Relaxed point defects in Li4Cd2As2S (P-3m1)

Each is one defect in a periodic cell, named by the atoms that it adds and removes. Nearby atoms may have rearranged, and its site needn't be the most stable one. Unless it was free, the lattice is the bulk crystal's, which may come from another functional.

One S vacancy (As14Cd14Li28S6), relaxed in r2SCAN+rVV10:
62
Lattice="4.335 0 -10.4954 2.1675 11.2627 0 6.5025 -18.7712 0" pbc="T T T"
S 8.636 -7.513 -10.492
S 6.518 3.78 -10.493
Li 10.837 -16.13 -9.804
Li 8.667 -12.511 -9.769
Li 10.707 -8.833 -9.792
Li 6.629 -1.321 -9.802
Li 6.513 6.212 -9.753
Li 8.628 -4.989 -9.743
Li 8.708 2.531 -9.742
Li 4.333 -0.001 -8.197
Li 8.657 -15.015 -8.06
Li 10.84 -11.274 -8.06
Li 8.667 -7.495 -8.051
Li 6.495 -3.763 -8.056
Li 8.681 0.013 -8.061
Li 6.517 3.753 -8.055
As 8.67 -12.512 -7.151
As 10.837 -8.754 -7.182
As 6.497 -1.248 -7.202
As 4.334 2.496 -7.202
As 6.51 -8.758 -7.132
As 8.67 -5.01 -7.132
As 6.502 6.255 -7.149
Cd 8.688 -17.525 -6.207
Cd 8.683 -10.012 -6.187
Cd 6.499 -6.255 -6.176
Cd 4.331 -2.489 -6.226
Cd 8.661 -2.497 -6.21
Cd 6.491 1.246 -6.227
Cd 4.333 4.991 -6.21
Cd 8.672 -12.5 -4.285
Cd 6.514 -8.755 -4.268
Cd 4.344 -5.012 -4.286
Cd 8.674 -5.02 -4.269
Cd 6.506 -1.253 -4.319
Cd 4.322 2.503 -4.308
Cd 4.317 10.017 -4.288
As 4.335 -2.499 -3.363
As 6.495 1.249 -3.363
As 6.503 -13.764 -3.346
As 8.671 -10.004 -3.294
As 6.508 -6.261 -3.293
As 2.168 1.246 -3.313
As 4.335 5.004 -3.345
Li 6.488 -11.261 -2.44
Li 4.324 -7.521 -2.434
Li 6.51 -3.745 -2.44
Li 4.338 -0.013 -2.444
Li 2.165 3.766 -2.435
Li 4.348 7.507 -2.435
Li 8.672 -7.507 -2.298
Li 4.297 -10.04 -0.753
Li 4.377 -2.519 -0.753
Li 6.492 -13.72 -0.743
Li 6.376 -6.188 -0.693
Li 2.298 1.324 -0.704
Li 4.338 5.002 -0.726
Li 2.168 8.622 -0.691
S 6.487 -11.289 -0.002
S 2.19 -3.783 0.001
S 6.48 -3.726 -0.001
S 4.369 0.004 -0.004
